Relaxed point defects in FeNbScAl3 (R-3m)

Each is one defect in a periodic cell, named by the atoms that it adds and removes. Nearby atoms may have rearranged, and its site needn't be the most stable one. Unless it was free, the lattice is the bulk crystal's, which may come from another functional.

One Sc vacancy (Al48Fe16Nb16Sc15, net moment 31.7 μB), relaxed in r2SCAN:
95
Lattice="10.351 0 0 -5.1755 8.9642 0 20.702 -11.9523 16.581" pbc="T T T"
Al 2.587 0 0.003
Al 7.764 0 0.003
Al 1.293 2.24 0.003
Al 9.058 2.24 0.003
Al 0 4.482 0.001
Al -1.294 6.723 0.001
Al 1.294 6.723 0.001
Al 3.882 6.724 0.003
Al 6.469 6.724 0.003
Nb 5.176 -0.001 1.491
Nb 10.351 0 1.506
Nb 2.587 4.483 1.491
Nb 7.764 4.483 1.491
Fe 0 2.981 2.013
Fe 5.176 2.988 1.996
Fe -2.594 7.474 2.013
Fe 2.594 7.474 2.013
Nb 2.598 1.5 2.51
Nb 7.753 1.5 2.51
Nb 0 5.976 2.493
Nb 5.176 5.964 2.51
Al 3.89 -0.733 4.007
Al 6.461 -0.733 4.007
Al 9.07 -0.739 4.031
Al 11.632 -0.739 4.031
Al 5.176 1.482 4
Al 10.351 1.479 4.031
Al 1.31 3.736 4.007
Al 3.871 3.741 4
Al 6.48 3.741 4
Al 9.041 3.736 4.007
Al 2.596 5.962 4.007
Al 7.755 5.962 4.007
Sc 15.527 -2.988 5.624
Sc 10.351 -3.093 5.658
Sc 7.673 1.546 5.658
Sc 13.029 1.546 5.658
Fe 13.016 -4.437 6.169
Fe 18.037 -4.437 6.169
Fe 15.527 -0.09 6.169
Fe 10.351 0 6.163
Sc 7.758 -1.497 6.673
Sc 12.944 -1.497 6.673
Sc 10.351 2.994 6.673
Al 12.96 -5.969 8.283
Al 18.093 -5.969 8.283
Al 11.662 -3.721 8.283
Al 14.239 -3.731 8.327
Al 16.814 -3.731 8.327
Al 19.391 -3.721 8.283
Al 10.351 -1.498 8.272
Al 15.527 -1.502 8.327
Al 9.054 0.749 8.272
Al 11.648 0.749 8.272
Al 14.229 0.725 8.283
Al 16.824 0.725 8.283
Sc 20.702 -5.976 9.773
Sc 15.527 -5.983 9.908
Sc 12.933 -1.49 9.908
Sc 18.121 -1.49 9.908
Fe 18.125 -7.464 10.407
Fe 23.279 -7.464 10.407
Fe 15.527 -2.988 10.434
Fe 20.702 -3.001 10.407
Sc 12.927 -4.489 10.951
Sc 18.126 -4.489 10.951
Sc 10.351 0 10.957
Sc 15.527 0.013 10.951
Al 18.115 -8.949 12.567
Al 23.289 -8.949 12.567
Al 16.834 -6.73 12.567
Al 19.399 -6.728 12.553
Al 22.005 -6.728 12.553
Al 24.57 -6.73 12.567
Al 15.527 -4.469 12.57
Al 20.702 -4.472 12.553
Al 14.244 -2.248 12.57
Al 16.809 -2.248 12.57
Al 19.421 -2.249 12.567
Al 21.983 -2.249 12.567
Nb 20.702 -8.959 14.085
Nb 25.878 -8.964 14.085
Nb 18.119 -4.485 14.085
Nb 23.286 -4.485 14.085
Fe 23.288 -10.459 14.573
Fe 28.467 -10.459 14.573
Fe 20.702 -5.976 14.563
Fe 25.878 -5.974 14.573
Nb 18.116 -7.469 15.085
Nb 23.288 -7.469 15.085
Nb 15.527 -2.988 15.09
Nb 20.702 -2.99 15.085
Al 24.583 -9.712 16.579
Al 27.172 -9.712 16.579
Al 25.878 -7.47 16.579

One Nb vacancy (Al48Fe16Nb15Sc16, net moment 29.8 μB), relaxed in r2SCAN:
95
Lattice="10.351 0 0 -5.1755 8.9642 0 20.702 -11.9523 16.581" pbc="T T T"
Al 3.874 2.237 0.005
Al 6.477 2.237 0.005
Al 0 4.48 -0.001
Al 5.176 4.491 0.005
Al -1.296 6.724 -0.001
Al 1.296 6.724 -0.001
Nb 5.176 0.013 1.474
Nb 10.351 0 1.491
Nb 2.599 4.475 1.474
Nb 7.752 4.475 1.474
Fe 0 2.984 2.005
Fe 5.176 2.988 2.002
Fe -2.591 7.472 2.005
Fe 2.591 7.472 2.005
Nb 2.585 1.492 2.496
Nb 7.766 1.492 2.496
Nb 0 5.976 2.486
Nb 5.176 5.979 2.496
Al 3.894 -0.741 4.003
Al 6.457 -0.741 4.003
Al 9.068 -0.741 4.013
Al 11.634 -0.741 4.013
Al 5.176 1.481 4.007
Al 10.351 1.481 4.013
Al 1.305 3.743 4.003
Al 3.87 3.742 4.007
Al 6.481 3.742 4.007
Al 9.046 3.743 4.003
Al 2.587 5.963 4.003
Al 7.764 5.963 4.003
Sc 10.351 -2.99 5.624
Sc 15.527 -2.988 5.617
Sc 7.762 1.495 5.624
Sc 12.94 1.495 5.624
Fe 5.176 -0.003 6.161
Fe 10.351 0 6.17
Fe 2.585 4.484 6.161
Fe 7.766 4.484 6.161
Sc 7.766 -1.492 6.684
Sc 12.936 -1.492 6.684
Sc 5.176 2.988 6.686
Sc 10.351 2.985 6.684
Al 12.939 -5.978 8.298
Al 18.114 -5.978 8.298
Al 11.644 -3.734 8.298
Al 14.232 -3.735 8.29
Al 16.821 -3.735 8.29
Al 19.409 -3.734 8.298
Al 10.351 -1.491 8.31
Al 15.527 -1.493 8.29
Al 9.06 0.746 8.31
Al 11.642 0.746 8.31
Al 14.231 0.747 8.298
Al 16.822 0.747 8.298
Sc 15.527 -5.99 9.927
Sc 20.702 -5.976 9.909
Sc 12.927 -1.487 9.927
Sc 18.126 -1.487 9.927
Fe 18.1 -7.478 10.442
Fe 23.304 -7.478 10.442
Fe 15.527 -2.988 10.414
Fe 20.702 -2.972 10.442
Sc 12.945 -4.478 10.955
Sc 18.108 -4.478 10.955
Sc 15.527 -0.008 10.955
Sc 10.351 0 11.054
Al 18.161 -8.949 12.578
Al 23.243 -8.949 12.578
Al 16.857 -6.69 12.578
Al 19.402 -6.726 12.57
Al 22.002 -6.726 12.57
Al 24.547 -6.69 12.578
Al 15.527 -4.461 12.577
Al 20.702 -4.476 12.57
Al 14.251 -2.251 12.577
Al 16.803 -2.251 12.577
Al 19.398 -2.289 12.578
Al 22.006 -2.289 12.578
Nb 20.702 -8.984 14.09
Nb 18.097 -4.472 14.09
Nb 23.307 -4.472 14.09
Fe 23.294 -10.456 14.566
Fe 28.461 -10.456 14.566
Fe 20.702 -5.976 14.58
Fe 25.878 -5.981 14.566
Nb 18.137 -7.457 15.069
Nb 23.267 -7.457 15.069
Nb 15.527 -2.988 15.094
Nb 20.702 -3.014 15.069
Al 19.407 -9.711 16.577
Al 21.997 -9.711 16.577
Al 16.82 -5.23 16.577
Al 24.584 -5.23 16.577
Al 18.115 -2.987 16.577
Al 23.289 -2.987 16.577

One Fe vacancy (Al48Fe15Nb16Sc16, net moment 26.6 μB), relaxed in r2SCAN:
95
Lattice="10.351 0 0 -5.1755 8.9642 0 20.702 -11.9523 16.581" pbc="T T T"
Al 2.595 0.002 0.002
Al 7.757 0.002 0.002
Al 1.299 2.246 0.002
Al 9.052 2.246 0.002
Al 3.88 6.716 0.002
Al 6.471 6.716 0.002
Al 3.881 2.241 0.135
Al 6.47 2.241 0.135
Al 5.176 4.483 0.135
Nb 5.176 -0.103 1.481
Nb 10.351 0 1.518
Nb 2.498 4.534 1.481
Nb 7.853 4.534 1.481
Fe 0 2.987 2.007
Fe -2.589 7.471 2.007
Fe 2.589 7.471 2.007
Nb 2.499 1.443 2.503
Nb 7.852 1.443 2.503
Nb 0 5.976 2.477
Nb 5.176 6.079 2.503
Al 5.176 1.493 3.834
Al 3.881 3.736 3.834
Al 6.47 3.736 3.834
Al 3.893 -0.729 4.009
Al 6.458 -0.729 4.009
Al 9.067 -0.741 4.029
Al 11.635 -0.741 4.029
Al 10.351 1.483 4.029
Al 1.315 3.736 4.009
Al 9.036 3.736 4.009
Al 2.598 5.957 4.009
Al 7.754 5.957 4.009
Sc 10.351 -3.013 5.592
Sc 15.527 -2.988 5.619
Sc 7.742 1.507 5.592
Sc 12.96 1.507 5.592
Fe 5.176 0.006 6.153
Fe 10.351 0 6.168
Fe 2.593 4.479 6.153
Fe 7.758 4.479 6.153
Sc 5.176 2.988 6.592
Sc 7.763 -1.494 6.674
Sc 12.939 -1.494 6.674
Sc 10.351 2.988 6.674
Al 9.059 -3.739 8.28
Al 11.643 -3.739 8.28
Al 14.231 -3.736 8.288
Al 16.822 -3.736 8.288
Al 10.351 -1.496 8.288
Al 15.527 -1.492 8.288
Al 9.056 0.748 8.288
Al 11.646 0.748 8.288
Al 6.468 0.751 8.28
Al 14.235 0.751 8.28
Al 7.759 2.988 8.28
Al 12.943 2.988 8.28
Sc 15.527 -5.977 9.908
Sc 20.702 -5.976 9.89
Sc 12.938 -1.493 9.908
Sc 18.115 -1.493 9.908
Fe 18.114 -7.47 10.42
Fe 23.29 -7.47 10.42
Fe 15.527 -2.988 10.422
Fe 20.702 -2.988 10.42
Sc 12.938 -4.482 10.965
Sc 18.115 -4.482 10.965
Sc 10.351 0 10.971
Sc 15.527 0 10.965
Al 18.109 -8.952 12.585
Al 23.295 -8.952 12.585
Al 16.829 -6.734 12.585
Al 19.394 -6.731 12.576
Al 22.01 -6.731 12.576
Al 24.575 -6.734 12.585
Al 15.527 -4.472 12.585
Al 20.702 -4.466 12.576
Al 14.242 -2.246 12.585
Al 16.811 -2.246 12.585
Al 19.422 -2.243 12.585
Al 21.982 -2.243 12.585
Nb 20.702 -8.974 14.088
Nb 18.105 -4.477 14.088
Nb 23.299 -4.477 14.088
Nb 25.878 -8.964 14.156
Fe 23.308 -10.448 14.593
Fe 28.447 -10.448 14.593
Fe 20.702 -5.976 14.568
Fe 25.878 -5.997 14.593
Nb 18.094 -7.482 15.114
Nb 23.311 -7.482 15.114
Nb 15.527 -2.988 15.079
Nb 20.702 -2.964 15.114
Al 20.702 -7.472 16.563
Al 19.406 -5.228 16.563
Al 21.998 -5.228 16.563

One Al vacancy (Al47Fe16Nb16Sc16, net moment 30.9 μB), relaxed in r2SCAN:
95
Lattice="10.351 0 0 -5.1755 8.9642 0 20.702 -11.9523 16.581" pbc="T T T"
Al 2.588 0 0
Al 7.763 0 0
Al -1.294 2.241 -0.001
Al 1.294 2.241 0.002
Al 3.881 2.241 0.002
Al 6.469 2.241 -0.001
Al 0 4.482 0
Al 5.176 4.482 0
Al -3.881 6.723 -0.002
Al -1.294 6.723 -0.002
Al 1.294 6.723 0.001
Al 3.882 6.723 0.001
Nb 5.178 0.001 1.492
Nb 10.349 0.001 1.492
Nb 2.588 4.484 1.494
Nb 7.763 4.486 1.492
Fe -0.006 2.995 2.005
Fe 5.181 2.995 2.005
Fe -2.588 7.475 2.004
Fe 2.588 7.472 2.01
Nb 2.588 1.495 2.488
Nb 7.763 1.501 2.491
Nb -0.001 5.983 2.493
Nb 5.177 5.983 2.493
Al 3.894 -0.734 4.011
Al 6.458 -0.736 4.014
Al 9.068 -0.736 4.014
Al 11.632 -0.734 4.011
Al 5.176 1.486 4.001
Al 10.351 1.486 4.001
Al 1.306 3.747 4.002
Al 3.87 3.747 4.002
Al 6.481 3.748 4.018
Al 9.046 3.748 4.018
Al 2.588 5.968 4.016
Al 7.763 5.974 3.994
Sc 10.361 -2.995 5.626
Sc 15.516 -2.995 5.626
Sc 7.763 1.499 5.601
Sc 12.939 1.493 5.611
Fe 12.939 -4.429 6.147
Fe 5.195 0.036 6.165
Fe 10.332 0.036 6.165
Fe 2.588 4.467 6.155
Sc 7.763 -1.464 6.692
Sc 12.939 -1.5 6.676
Sc 5.121 2.986 6.661
Sc 10.405 2.986 6.661
Al 18.114 -5.976 8.291
Al 11.663 -3.833 8.284
Al 14.214 -3.833 8.284
Al 9.061 -3.734 8.286
Al 16.816 -3.734 8.286
Al 10.351 -1.494 8.291
Al 15.527 -1.494 8.291
Al 11.641 0.745 8.295
Al 14.237 0.745 8.295
Al 6.488 0.845 8.297
Al 9.039 0.845 8.297
Sc 15.581 -5.974 9.92
Sc 20.648 -5.974 9.92
Sc 12.939 -1.524 9.889
Sc 18.114 -1.488 9.905
Fe 18.114 -7.455 10.426
Fe 15.507 -3.024 10.416
Fe 20.721 -3.024 10.416
Fe 18.114 1.441 10.434
Sc 12.939 -4.487 10.98
Sc 18.114 -4.481 10.97
Sc 10.341 0.007 10.955
Sc 15.537 0.007 10.955
Al 18.114 -8.956 12.565
Al 23.29 -8.963 12.587
Al 16.832 -6.735 12.579
Al 19.396 -6.735 12.579
Al 22.007 -6.736 12.563
Al 24.572 -6.736 12.563
Al 15.526 -4.474 12.58
Al 20.702 -4.474 12.58
Al 14.244 -2.252 12.568
Al 16.808 -2.254 12.57
Al 19.421 -2.254 12.57
Al 21.985 -2.252 12.568
Nb 20.703 -8.972 14.088
Nb 25.876 -8.972 14.088
Nb 18.114 -4.484 14.093
Nb 23.29 -4.489 14.09
Fe 23.29 -10.464 14.577
Fe 28.465 -10.46 14.571
Fe 20.708 -5.983 14.576
Fe 25.872 -5.983 14.576
Nb 18.114 -7.472 15.087
Nb 23.29 -7.474 15.089
Nb 15.524 -2.989 15.089
Nb 20.704 -2.989 15.089
